Relaxed crystal structures

Na2LiNbO4 (P2/c), relaxed in r2SCAN:
{"group": "P2/c", "cell": {"a": 5.659, "b": 6.208, "c": 5.273, "beta": 108.16}, "sites": [["Nb", "2e", 0, 0.1562, 0.25], ["Li", "2e", 0, 0.6282, 0.25], ["Na", "2f", 0.5, 0.8727, 0.25], ["Na", "2f", 0.5, 0.3895, 0.25], ["O", "4g", 0.2015, 0.1098, 0.0029], ["O", "4g", 0.2152, 0.3571, 0.4715]]}

Li7AlNb2O10 (P-1), relaxed in r2SCAN:
{"group": "P-1", "cell": {"a": 4.992, "b": 5.135, "c": 7.849, "alpha": 111.56, "beta": 101.17, "gamma": 99.49}, "sites": [["Al", "1a", 0, 0, 0], ["Li", "1f", 0.5, 0, 0.5], ["Li", "2i", -0.0062, 0.1651, 0.3986], ["Li", "2i", 0.4944, 0.788, 0.1062], ["Li", "2i", 0.0117, 0.6259, 0.191], ["Nb", "2i", 0.5292, 0.3963, 0.2901], ["O", "2i", 0.2845, 0.6096, 0.4661], ["O", "2i", 0.7608, 0.1975, 0.1503], ["O", "2i", 0.2461, 0.3709, 0.0612], ["O", "2i", 0.2361, 0.0132, 0.2241], ["O", "2i", 0.7373, 0.7743, 0.3422]]}

Li3MgNbO5 (P-1), relaxed in r2SCAN:
{"group": "P-1", "cell": {"a": 5.115, "b": 5.17, "c": 7.83, "alpha": 109.57, "beta": 102.38, "gamma": 99.04}, "sites": [["Mg", "1a", 0, 0, 0], ["Mg", "1f", 0.5, 0, 0.5], ["Li", "2i", 1.0026, 0.1846, 0.4004], ["Li", "2i", 0.4958, 0.7935, 0.1054], ["Li", "2i", 0.0064, 0.6186, 0.1957], ["Nb", "2i", 0.5197, 0.3933, 0.2831], ["O", "2i", 0.2808, 0.6079, 0.4599], ["O", "2i", 0.7511, 0.2077, 0.1555], ["O", "2i", 0.257, 0.3898, 0.0641], ["O", "2i", 0.2645, 0.0233, 0.2513], ["O", "2i", 0.734, 0.7762, 0.3483]]}

Li7GaNb2O10 (P-1), relaxed in r2SCAN:
{"group": "P-1", "cell": {"a": 5.06, "b": 5.153, "c": 7.857, "alpha": 110.68, "beta": 101.82, "gamma": 99.58}, "sites": [["Ga", "1a", 0, 0, 0], ["Li", "1f", 0.5, 0, 0.5], ["Li", "2i", 0.9943, 0.1627, 0.397], ["Li", "2i", 0.4938, 0.7913, 0.106], ["Li", "2i", 0.0164, 0.6255, 0.1958], ["Nb", "2i", 0.5317, 0.4022, 0.2926], ["O", "2i", 0.2858, 0.6082, 0.4636], ["O", "2i", 0.7551, 0.2014, 0.1548], ["O", "2i", 0.2529, 0.383, 0.0641], ["O", "2i", 0.2433, 0.015, 0.2318], ["O", "2i", 0.7405, 0.775, 0.3438]]}

Li7AlNb2O10 (P-1), relaxed in PBE0:
{"group": "P-1", "cell": {"a": 4.98, "b": 5.134, "c": 7.859, "alpha": 111.89, "beta": 100.8, "gamma": 99.58}, "sites": [["Al", "1a", 0, 0, 0], ["Li", "1f", 0.5, 0, 0.5], ["Li", "2i", 0.9925, 0.1654, 0.3983], ["Li", "2i", 0.4941, 0.788, 0.1063], ["Li", "2i", 0.01, 0.6265, 0.1894], ["Nb", "2i", 0.5279, 0.3966, 0.2901], ["O", "2i", 0.2871, 0.6099, 0.4684], ["O", "2i", 0.7592, 0.1983, 0.1511], ["O", "2i", 0.247, 0.3713, 0.063], ["O", "2i", 0.2348, 0.0141, 0.2232], ["O", "2i", 0.7357, 0.7722, 0.3417]]}

Li7AlNb2O10 (P2/c), relaxed in r2SCAN:
{"group": "P2/c", "cell": {"a": 5.063, "b": 15.005, "c": 5.041, "beta": 107.75}, "sites": [["Nb", "2e", 0, 0.0611, 0.25], ["Al", "2e", 0, 0.2579, 0.25], ["Li", "2e", 0, 0.4515, 0.25], ["Nb", "2e", 0, 0.6398, 0.25], ["Li", "2e", 0, 0.834, 0.25], ["Li", "2f", 0.5, 0.176, 0.25], ["Li", "2f", 0.5, 0.351, 0.25], ["Li", "2f", 0.5, 0.5319, 0.25], ["Li", "2f", 0.5, 0.7458, 0.25], ["Li", "2f", 0.5, 0.9426, 0.25], ["O", "4g", 0.2307, 0.0398, 0.0029], ["O", "4g", 0.2194, 0.2543, 0.0112], ["O", "4g", 0.2429, 0.4447, 0.9775], ["O", "4g", 0.2259, 0.6604, -0.0041], ["O", "4g", 0.2298, 0.8483, 0.9713]]}

Li7AlNb2O10 (P1), relaxed in r2SCAN:
{"group": "P1", "cell": {"a": 5.108, "b": 5.061, "c": 7.822, "alpha": 108.78, "beta": 102.57, "gamma": 100.55}, "sites": [["Nb", "1a", 0.5, 0.394, 0.288], ["Nb", "1a", 0.4908, 0.6049, 0.706], ["Al", "1a", 0.4945, 0.7982, 0.0949], ["Li", "1a", -0.007, 0.0004, -0.0129], ["Li", "1a", 0.493, 0.0027, 0.504], ["Li", "1a", -0.0057, 0.1785, 0.3973], ["Li", "1a", -0.0017, 0.8355, 0.6004], ["Li", "1a", 0.499, 0.1947, 0.8854], ["Li", "1a", -0.0036, 0.6136, 0.182], ["Li", "1a", -0.0044, 0.3687, 0.7974], ["O", "1a", 0.2664, 0.5817, 0.4465], ["O", "1a", 0.7253, 0.4146, 0.5388], ["O", "1a", 0.2702, 0.7903, 0.8567], ["O", "1a", 0.7172, 0.6122, 0.946], ["O", "1a", 0.7335, 0.9772, 0.7408], ["O", "1a", 0.2565, 0.216, 0.644], ["O", "1a", 0.7213, 0.1784, 0.152], ["O", "1a", 0.2668, 0.4311, 0.0624], ["O", "1a", 0.2697, -0.0013, 0.227], ["O", "1a", 0.7253, 0.7771, 0.3172]]}
